Relaxed crystal structures

Zn3BeS4 (P63mc), relaxed in r2SCAN:
{"group": "P6_3mc", "cell": {"a": 7.42, "c": 6.104}, "sites": [["Be", "2b", "1/3", "2/3", 0], ["Zn", "6c", 0.8306, 0.1694, 0.0028], ["S", "2b", "1/3", "2/3", 0.3473], ["S", "6c", 0.8238, 0.1762, 0.3847]]}

Zn3BeS4 (P-4m2), relaxed in r2SCAN:
{"group": "P-4m2", "cell": {"a": 3.706, "c": 10.612}, "sites": [["Be", "1a", 0, 0, 0], ["Zn", "1d", 0, 0, 0.5], ["Zn", "2f", 0.5, 0.5, 0.238], ["S", "2g", 0, 0.5, 0.1061], ["S", "2g", 0, 0.5, 0.631]]}
